Relaxed crystal structures

SrZn2Sn2 (P4/nmm), relaxed in r2SCAN:
{"group": "P4/nmm", "origin": 2, "cell": {"a": 4.645, "c": 11.289}, "sites": [["Sr", "2c", 0.25, 0.25, 0.2569], ["Sn", "2a", 0.75, 0.25, 0], ["Zn", "2b", 0.75, 0.25, 0.5], ["Zn", "2c", 0.25, 0.25, 0.8631], ["Sn", "2c", 0.25, 0.25, 0.6314]]}

CaZn2Sn2 (I4/mmm), relaxed in r2SCAN:
{"group": "I4/mmm", "cell": {"a": 4.524, "c": 11.372}, "sites": [["Ca", "2a", 0, 0, 0], ["Sn", "4d", 0, 0.5, 0.25], ["Zn", "4e", 0, 0, 0.3958]]}

CaCd2Si2 (I4/mmm), relaxed in r2SCAN:
{"group": "I4/mmm", "cell": {"a": 4.426, "c": 10.988}, "sites": [["Ca", "2a", 0, 0, 0], ["Cd", "4d", 0, 0.5, 0.25], ["Si", "4e", 0, 0, 0.3939]]}
